Relaxed crystal structures

Ti2NbO5 (P4/mmm), relaxed in r2SCAN+U:
{"group": "P4/mmm", "cell": {"a": 3.68, "c": 7.662}, "sites": [["Ti", "2g", 0, 0, 0.2629], ["Nb", "1c", 0.5, 0.5, 0], ["O", "1b", 0, 0, 0.5], ["O", "4i", 0, 0.5, 0.1698]]}

Ti2NbO5 (C2/m), relaxed in r2SCAN+U:
{"group": "C2/m", "cell": {"a": 10.072, "b": 3.872, "c": 9.643, "beta": 91.77}, "sites": [["Nb", "4i", 0.1185, 0, 0.0433], ["Ti", "4i", 0.7696, 0, 0.2738], ["Ti", "4i", 0.0591, 0, 0.3697], ["O", "4i", 0.6822, 0, 0.0569], ["O", "4i", 0.2187, 0, 0.244], ["O", "4i", 0.5836, 0, 0.3473], ["O", "4i", 0.9497, 0, 0.1633], ["O", "4i", 0.8764, 0, 0.4379]]}

Ti2NbO5 (P-1), relaxed in r2SCAN+U:
{"group": "P-1", "cell": {"a": 7.319, "b": 9.706, "c": 9.778, "alpha": 113.42, "beta": 104.15, "gamma": 104.94}, "sites": [["Ti", "2i", 0.0078, 0.3554, 0.2272], ["Ti", "2i", 0.0915, 0.2371, 0.4632], ["Ti", "2i", 0.159, 0.8879, 0.1458], ["Ti", "2i", 0.2044, 0.7334, 0.3629], ["Ti", "2i", 0.3638, 0.9596, 0.7244], ["Ti", "2i", 0.3865, 0.2398, 0.2991], ["Nb", "2i", 0.2791, 0.4805, 0.8229], ["Nb", "2i", 0.2921, 0.3408, 0.0205], ["Nb", "2i", 0.4518, 0.6767, 0.1539], ["O", "2i", 0.0104, 0.4363, 0.6331], ["O", "2i", 0.0355, 0.2967, 0.8283], ["O", "2i", 0.0565, 0.1919, 0.0578], ["O", "2i", 0.1435, 0.7831, 0.7219], ["O", "2i", 0.1465, 0.0672, 0.2946], ["O", "2i", 0.1566, 0.8938, 0.5119], ["O", "2i", 0.2124, 0.6711, 0.9663], ["O", "2i", 0.2324, 0.529, 0.1944], ["O", "2i", 0.2486, 0.3748, 0.3851], ["O", "2i", 0.3116, 0.2882, 0.6542], ["O", "2i", 0.3409, 0.1501, 0.868], ["O", "2i", 0.373, 0.037, 0.1363], ["O", "2i", 0.3775, 0.8708, 0.2986], ["O", "2i", 0.4134, 0.7629, 0.5498], ["O", "2i", 0.4861, 0.6366, 0.785]]}

Ti2NbO5 (C2), relaxed in r2SCAN+U:
{"group": "C2", "cell": {"a": 25.143, "b": 5.061, "c": 8.732, "beta": 109.51}, "sites": [["Ti", "4c", 0.1141, 0, 0.277], ["Ti", "4c", 0.1153, 0.4826, 0.7851], ["Ti", "4c", 0.1896, 0.9795, 0.685], ["Ti", "4c", 0.1919, 0.4942, 0.1949], ["Ti", "4c", 0.2047, 0.4976, 0.5345], ["Ti", "4c", 0.2065, 0.0009, 0.0386], ["Nb", "2a", 0, 0.8179, 0], ["Nb", "2b", 0, 0.3196, 0.5], ["Nb", "4c", 0.0004, 0.3226, 0.8347], ["Nb", "4c", 0.0004, 0.8213, 0.6654], ["O", "4c", 0.0545, 0.1452, 0.3766], ["O", "4c", 0.0543, 0.6717, 0.2193], ["O", "4c", 0.0551, 0.1438, 0.0627], ["O", "4c", 0.0554, 0.174, 0.7199], ["O", "4c", 0.0547, 0.6441, 0.5608], ["O", "4c", 0.0555, 0.6459, 0.8774], ["O", "4c", 0.1536, 0.3082, 0.3275], ["O", "4c", 0.1541, 0.3279, 0.9786], ["O", "4c", 0.1537, 0.8272, 0.4793], ["O", "4c", 0.156, 0.8139, 0.8206], ["O", "4c", 0.1572, 0.3273, 0.6587], ["O", "4c", 0.1577, 0.8393, 0.1574], ["O", "4c", 0.2487, 0.14, 0.9042], ["O", "4c", 0.2486, 0.1417, 0.5902], ["O", "4c", 0.2499, 0.6959, 0.7468]]}

Ti2NbO5 (Cc), relaxed in r2SCAN+U:
{"group": "Cc", "cell": {"a": 10.363, "b": 15.438, "c": 7.324, "beta": 113.75}, "sites": [["Nb", "4a", 0, 0.1769, 0], ["Ti", "4a", 0.0003, 0.4985, 0.0035], ["Ti", "4a", 0.0006, 0.8373, -0.007], ["Ti", "4a", 0.1336, 0.0061, 0.2269], ["Nb", "4a", 0.1011, 0.3283, 0.1869], ["Ti", "4a", 0.1373, 0.6654, 0.2117], ["Ti", "4a", 0.8708, 0.0081, 0.7777], ["Nb", "4a", 0.9017, 0.3251, 0.8141], ["Ti", "4a", 0.8622, 0.6634, 0.7887], ["O", "4a", -0.0041, 0.1028, 0.2522], ["O", "4a", -0.006, 0.4331, 0.2547], ["O", "4a", 0.0125, 0.7733, 0.2427], ["O", "4a", 0.0821, 0.2812, 0.4519], ["O", "4a", 0.1011, 0.611, 0.434], ["O", "4a", 0.0719, 0.9477, 0.4353], ["O", "4a", 0.9158, 0.0466, 0.5482], ["O", "4a", 0.9276, 0.385, 0.557], ["O", "4a", 0.8896, 0.7235, 0.5751], ["O", "4a", 0.1937, 0.111, 0.6621], ["O", "4a", 0.1968, 0.4458, 0.6549], ["O", "4a", 0.1986, 0.7837, 0.6639], ["O", "4a", 0.8055, 0.2231, 0.3533], ["O", "4a", 0.8177, 0.554, 0.3483], ["O", "4a", 0.8081, 0.8869, 0.3259]]}

Ti2NbO5 (P-1), relaxed in r2SCAN+U:
{"group": "P-1", "cell": {"a": 5.036, "b": 5.042, "c": 23.904, "alpha": 90.22, "beta": 90.2, "gamma": 119.92}, "sites": [["Ti", "1a", 0, 0, 0], ["Ti", "1b", 0, 0, 0.5], ["Ti", "2i", 0.0037, 0.9995, 0.3133], ["Ti", "2i", 0.3111, 0.6595, 0.7757], ["Ti", "2i", 0.3263, 0.6659, 0.5986], ["Ti", "2i", 0.3358, 0.6602, 0.4205], ["Ti", "2i", 0.352, 0.6582, 0.3004], ["Nb", "2i", 0.0076, 0.6599, 0.1105], ["Nb", "2i", 0.3325, 0.0116, 0.8894], ["Nb", "2i", 0.3385, 0.3268, 0.1106], ["O", "2i", 0.001, 0.3088, 0.0554], ["O", "2i", 0.0047, 0.3436, 0.7344], ["O", "2i", 0.0073, 0.3488, 0.5499], ["O", "2i", 0.012, 0.673, 0.8349], ["O", "2i", 0.0286, 0.3663, 0.3608], ["O", "2i", 0.3024, 0.9803, 0.735], ["O", "2i", 0.3169, 0.3311, 0.9436], ["O", "2i", 0.3229, 0.9918, 0.5498], ["O", "2i", 0.3236, 0.9912, 0.0563], ["O", "2i", 0.3258, 0.3574, 0.8348], ["O", "2i", 0.3524, 0.978, 0.359], ["O", "2i", 0.3536, 0.3259, 0.2646], ["O", "2i", 0.3539, 0.3321, 0.4502], ["O", "2i", 0.3563, 0.0105, 0.1649], ["O", "2i", 0.3564, 0.3501, 0.6393]]}

Ti2NbO5 (P1), relaxed in r2SCAN+U:
{"group": "P1", "cell": {"a": 5.037, "b": 5.046, "c": 23.845, "alpha": 89.62, "beta": 89.43, "gamma": 60.09}, "sites": [["Ti", "1a", 0, 0, 0], ["Ti", "1a", 0.0015, 0.0161, 0.5107], ["Ti", "1a", 0.0116, 0.0071, 0.6901], ["Ti", "1a", 0.317, 0.3558, 0.4054], ["Ti", "1a", 0.3285, 0.3495, 0.0845], ["Ti", "1a", 0.3368, 0.3458, 0.5944], ["Ti", "1a", 0.3524, 0.3337, 0.9163], ["Ti", "1a", 0.6592, 0.6728, 0.4885], ["Ti", "1a", 0.6654, 0.6784, 0.3108], ["Ti", "1a", 0.6754, 0.6711, 0.6108], ["Ti", "1a", 0.6825, 0.6817, 0.0002], ["Ti", "1a", 0.997, 0.0036, 0.3894], ["Nb", "1a", 0.0185, 0.672, 0.8014], ["Nb", "1a", 0.3243, 0.6815, 0.1977], ["Nb", "1a", 0.3546, 0.0039, 0.8013], ["Nb", "1a", 0.661, 0.0127, 0.1975], ["Nb", "1a", 0.6865, 0.3432, 0.8013], ["Nb", "1a", 0.9923, 0.3421, 0.1976], ["O", "1a", 0.0017, 0.7137, 0.4527], ["O", "1a", 0.0064, 0.3465, 0.0435], ["O", "1a", 0.0085, 0.3446, 0.3597], ["O", "1a", 0.0137, 0.659, 0.143], ["O", "1a", 0.0161, 0.6606, 0.6417], ["O", "1a", 0.017, 0.6674, 0.9529], ["O", "1a", 0.0228, 0.3256, 0.7469], ["O", "1a", 0.0379, 0.3366, 0.8558], ["O", "1a", 0.2885, 0.0247, 0.4527], ["O", "1a", 0.3287, 0.0309, 0.1429], ["O", "1a", 0.3329, 0.6733, 0.0435], ["O", "1a", 0.338, 0.0166, 0.6417], ["O", "1a", 0.3382, 0.9983, 0.2517], ["O", "1a", 0.3388, 0.6784, 0.3567], ["O", "1a", 0.3407, 0.6876, 0.7469], ["O", "1a", 0.3476, 0.0112, 0.9558], ["O", "1a", 0.3504, 0.6543, 0.8558], ["O", "1a", 0.3733, 0.6575, 0.5517], ["O", "1a", 0.6413, 0.3485, 0.1429], ["O", "1a", 0.6541, 0.9906, 0.5499], ["O", "1a", 0.6564, 0.3591, 0.2517], ["O", "1a", 0.6589, 0.3421, 0.6414], ["O", "1a", 0.6631, 0.0165, 0.0463], ["O", "1a", 0.6644, 0.0176, 0.3586], ["O", "1a", 0.6648, 0.0266, 0.8557], ["O", "1a", 0.6732, 0.3372, 0.9558], ["O", "1a", 0.6784, 0.3242, 0.4522], ["O", "1a", 0.7034, 0.0075, 0.7458], ["O", "1a", 0.9748, 0.6772, 0.2528], ["O", "1a", 0.9873, 0.3854, 0.5512]]}

Ti2NbO5 (C2), relaxed in r2SCAN+U:
{"group": "C2", "cell": {"a": 10.136, "b": 5.275, "c": 7.346, "beta": 111.59}, "sites": [["Nb", "4c", 0.1168, 0, 0.9649], ["Ti", "4c", 0.8637, -0.0208, 0.5214], ["Ti", "4c", -0.0013, 0.4958, 0.7404], ["O", "2a", 0, 0.319, 0], ["O", "2b", 0, 0.6968, 0.5], ["O", "4c", 0.0869, 0.8212, 0.1953], ["O", "4c", 0.9228, 0.1404, 0.3046], ["O", "4c", 0.1834, 0.337, 0.407], ["O", "4c", 0.8078, 0.6608, 0.0995]]}

Ti2NbO5 (Pc), relaxed in r2SCAN+U:
{"group": "Pc", "cell": {"a": 5.054, "b": 12.119, "c": 5.722, "beta": 90.18}, "sites": [["Ti", "2a", 0, 0.089, 0], ["Ti", "2a", 0.0151, 0.261, 0.4971], ["Ti", "2a", 0.5014, 0.2641, 0.1665], ["Ti", "2a", 0.5068, 0.0923, 0.6809], ["Nb", "2a", 0.3393, 0.4978, 0.9497], ["Nb", "2a", 0.838, 0.4986, 0.7], ["O", "2a", 0.165, 0.3925, 0.69], ["O", "2a", 0.169, 0.0075, 0.719], ["O", "2a", 0.1818, 0.3897, 0.2094], ["O", "2a", 0.3233, 0.1781, 0.9499], ["O", "2a", 0.3676, 0.1935, 0.465], ["O", "2a", 0.6678, 0.3935, 0.9574], ["O", "2a", 0.6705, 0.0086, 0.9725], ["O", "2a", 0.6759, 0.3898, 0.4413], ["O", "2a", 0.8247, 0.1746, 0.7354], ["O", "2a", 0.8602, 0.195, 0.2222]]}

Ti2NbO5 (Pmn21), relaxed in r2SCAN+U:
{"group": "Pmn2_1", "cell": {"a": 2.965, "b": 12.049, "c": 4.938}, "sites": [["Nb", "2a", 0, -0.0067, 0.667], ["Ti", "2a", 0, 0.4075, 0.0275], ["Ti", "2a", 0, 0.7642, 0.0338], ["O", "2a", 0, 0.5127, 0.3755], ["O", "2a", 0, 0.3035, 0.7401], ["O", "2a", 0, 0.6737, 0.7191], ["O", "2a", 0, 0.1139, 0.3525], ["O", "2a", 0, 0.8975, 0.3157]]}

Ti2NbO5 (Pca21), relaxed in r2SCAN+U:
{"group": "Pca2_1", "cell": {"a": 5.713, "b": 12.355, "c": 5.141}, "sites": [["Nb", "4a", 0.1259, 0.0029, 0.083], ["Ti", "4a", 0.6095, 0.2315, 0.3917], ["Ti", "4a", 0.3878, 0.4126, 0.1153], ["O", "4a", 0.3871, 0.1045, 0.2545], ["O", "4a", 0.867, 0.1074, 0.2439], ["O", "4a", 0.1575, 0.3272, 0.9324], ["O", "4a", 0.6354, 0.3037, 0.0511], ["O", "4a", 0.1181, 0.4908, 0.2835]]}

Ti2NbO5 (P-1), relaxed in r2SCAN+U:
{"group": "P-1", "cell": {"a": 5.066, "b": 10.02, "c": 23.955, "alpha": 86.21, "beta": 91.02, "gamma": 60.29}, "sites": [["Ti", "2i", 0.0341, 0.2298, 0.5834], ["Ti", "2i", 0.0345, 0.7296, 0.5833], ["Ti", "2i", 0.1578, 0.163, 0.8967], ["Ti", "2i", 0.1607, 0.6645, 0.8954], ["Ti", "2i", 0.2014, 0.3249, 0.9993], ["Ti", "2i", 0.2034, 0.8229, 0.9998], ["Ti", "2i", 0.2243, 0.4877, 0.1054], ["Ti", "2i", 0.2303, 0.9913, 0.1044], ["Ti", "2i", 0.34, 0.4093, 0.4998], ["Ti", "2i", 0.3401, 0.9093, 0.4997], ["Ti", "2i", 0.4391, 0.3435, 0.8126], ["Ti", "2i", 0.4395, 0.8423, 0.8119], ["Nb", "2i", 0.0714, 0.7021, 0.7034], ["Nb", "2i", 0.0719, 0.2016, 0.7039], ["Nb", "2i", 0.2631, 0.4635, 0.3018], ["Nb", "2i", 0.2633, 0.9637, 0.3021], ["Nb", "2i", 0.4018, 0.8713, 0.692], ["Nb", "2i", 0.4026, 0.3709, 0.693], ["O", "2i", 0.0201, 0.4041, 0.544], ["O", "2i", 0.0208, 0.9036, 0.5439], ["O", "2i", 0.0456, 0.0634, 0.6442], ["O", "2i", 0.0472, 0.5618, 0.6446], ["O", "2i", 0.0949, 0.0114, 0.9488], ["O", "2i", 0.1004, 0.8461, 0.8562], ["O", "2i", 0.1005, 0.5107, 0.949], ["O", "2i", 0.1062, 0.0097, 0.7513], ["O", "2i", 0.1093, 0.5097, 0.7524], ["O", "2i", 0.1233, 0.3403, 0.8537], ["O", "2i", 0.1308, 0.183, 0.0506], ["O", "2i", 0.135, 0.681, 0.0511], ["O", "2i", 0.1894, 0.3313, 0.145], ["O", "2i", 0.2181, 0.8243, 0.1461], ["O", "2i", 0.2517, 0.1277, 0.356], ["O", "2i", 0.2515, 0.6277, 0.3552], ["O", "2i", 0.2726, 0.1394, 0.249], ["O", "2i", 0.2747, 0.6388, 0.2474], ["O", "2i", 0.3118, 0.2607, 0.453], ["O", "2i", 0.313, 0.7595, 0.4529], ["O", "2i", 0.3473, 0.0757, 0.5441], ["O", "2i", 0.3481, 0.5751, 0.5439], ["O", "2i", 0.364, 0.213, 0.6446], ["O", "2i", 0.3652, 0.7116, 0.6441], ["O", "2i", 0.4275, 0.6998, 0.7515], ["O", "2i", 0.4284, 0.1997, 0.7527], ["O", "2i", 0.453, 0.4961, 0.8539], ["O", "2i", 0.4557, 0.9933, 0.8577], ["O", "2i", 0.4872, 0.1512, 0.9504], ["O", "2i", 0.4892, 0.6527, 0.9496]]}

Ti2NbO5 (Pca21), relaxed in r2SCAN+U:
{"group": "Pca2_1", "cell": {"a": 5.744, "b": 12.189, "c": 5.024}, "sites": [["Ti", "4a", 0.0742, 0.2385, 0], ["Ti", "4a", 0.0809, 0.5907, 0.0036], ["Nb", "4a", 0.1259, 0.9931, 0.9764], ["O", "4a", 0.1115, 0.8927, 0.3199], ["O", "4a", 0.124, 0.5074, 0.3302], ["O", "4a", 0.1271, 0.3064, 0.6396], ["O", "4a", 0.1348, 0.1076, 0.2976], ["O", "4a", 0.1446, 0.6762, 0.6765]]}

Ti2NbO5 (Pmn21), no spin, relaxed in r2SCAN+U:
{"group": "Pmn2_1", "cell": {"a": 2.934, "b": 12.025, "c": 4.943}, "sites": [["Nb", "2a", 0, -0.0076, 0.667], ["Ti", "2a", 0, 0.4093, 0.0307], ["Ti", "2a", 0, 0.7646, 0.0289], ["O", "2a", 0, 0.5122, 0.3664], ["O", "2a", 0, 0.3036, 0.7286], ["O", "2a", 0, 0.6771, 0.7142], ["O", "2a", 0, 0.1154, 0.3537], ["O", "2a", 0, 0.8973, 0.3145]]}
